Relaxed point defects in SrGa2O4 (P21/c)

Each is one defect in a periodic cell, named by the atoms that it adds and removes. Nearby atoms may have rearranged, and its site needn't be the most stable one. Unless it was free, the lattice is the bulk crystal's, which may come from another functional.

One O vacancy (Ga32O63Sr16), relaxed in r2SCAN:
111
Lattice="8.3873 -8.9895 0.0021 -8.3873 -8.9895 -0.0021 -24.4182 0 -10.6674" pbc="T T T"
O -30.719 -9.79 -10.251
O -22.633 -3.957 -10.333
O -22.615 -12.922 -10.208
O -22.283 -9.81 -10.201
O -20.359 -5.899 -10.038
O -23.191 -15.803 -9.871
O -20.35 -14.917 -9.926
O -23.164 -6.837 -9.918
Ga -18.639 -14.341 -9.502
Ga -18.675 -5.355 -9.513
Ga -22.04 -5.476 -9.435
Ga -22.049 -14.469 -9.343
Sr -16.134 -11.592 -9.303
Ga -26.366 -8.417 -9.26
Ga -18.022 -8.43 -9.256
Sr -24.507 -11.611 -9.205
Ga -23.038 -8.499 -9.162
Ga -14.678 -8.498 -9.169
Sr -20.631 -2.35 -9.127
Sr -20.658 -11.413 -9.003
O -24.737 -9.101 -8.729
O -16.378 -9.1 -8.747
O -18.533 -12.774 -8.522
O -18.134 -6.756 -8.453
O -18.579 -3.784 -8.541
O -18.071 -15.737 -8.449
O -19.172 -0.509 -8.365
O -19.182 -9.532 -8.344
O -21.69 -5.05 -7.67
O -14.319 -11.262 -7.568
O -13.342 -5.074 -7.569
O -22.285 -8.332 -7.46
O -13.907 -8.298 -7.486
O -22.733 -11.365 -7.389
O -16.077 -13.59 -7.256
O -16.121 -4.608 -7.301
Sr -11.801 -6.876 -6.958
Sr -20.208 -6.874 -6.921
Ga -17.81 -4.003 -6.853
Ga -17.772 -12.979 -6.835
Sr -16.288 -16.078 -6.711
Ga -14.436 -12.923 -6.742
Sr -16.288 -7.088 -6.731
Ga -18.796 -9.97 -6.585
Ga -10.415 -9.966 -6.612
Ga -22.164 -9.891 -6.464
Ga -13.779 -9.858 -6.504
Ga -14.501 -4.051 -6.512
O -9.256 -11.303 -6.154
O -17.623 -11.298 -6.125
O -20.463 -10.434 -5.956
O -12.089 -10.417 -6.011
O -10.199 -14.253 -5.77
O -18.197 -8.404 -5.776
O -9.814 -8.421 -5.758
O -10.139 -5.277 -5.767
O -14.204 -12.749 -4.933
O -14.618 -9.597 -4.878
O -6.224 -9.612 -4.834
O -3.942 -7.556 -4.575
O -12.378 -7.518 -4.611
O -15.281 -6.738 -4.456
O -6.783 -6.705 -4.515
Ga -10.682 -8.109 -4.161
Ga -6.543 -13.913 -4.132
Ga -2.219 -8.09 -4.143
Ga -9.914 -14.013 -3.975
Ga -14.06 -8.028 -4.038
Ga -5.634 -8.036 -4.029
Ga -9.94 -5.044 -3.961
Sr -8.269 -10.833 -3.905
Sr -8.159 -1.91 -3.907
Ga -6.594 -5.008 -3.845
Sr -12.633 -11.116 -3.707
O -8.248 -13.33 -3.564
Sr -4.162 -10.942 -3.562
O -8.291 -4.404 -3.425
O -10.572 -9.658 -3.159
O -11.041 -12.879 -3.068
O -2.66 -12.851 -3.091
O -2.098 -9.643 -3.144
O -10.084 -6.703 -3.132
O -1.655 -6.676 -3.12
O -5.786 -14.109 -2.383
O -5.292 -17.46 -2.27
O -6.379 -11.207 -2.262
O -5.267 -8.502 -2.27
O -5.831 -5.21 -2.157
O -6.335 -2.252 -2.188
O -8.106 -8.852 -1.907
O 0.333 -8.868 -1.86
Sr -3.791 -15.61 -1.66
Sr -3.759 -6.649 -1.587
Ga -9.805 -9.464 -1.472
Sr 0.267 -6.348 -1.542
Ga -6.487 -9.568 -1.392
Ga -1.353 -9.479 -1.439
Sr -8.253 -6.369 -1.403
Ga -5.753 -12.633 -1.282
Ga -2.362 -12.495 -1.293
Ga 1.955 -9.583 -1.347
Ga -2.364 -3.522 -1.277
Ga -5.738 -3.656 -1.157
O -4.073 -11.966 -0.824
O -1.202 -11.179 -0.771
O -1.207 -2.174 -0.821
O -4.048 -3.058 -0.697
O -1.803 -14.06 -0.47
O -1.763 -5.08 -0.459
O -2.206 -8.253 -0.393
O 6.187 -8.215 -0.396
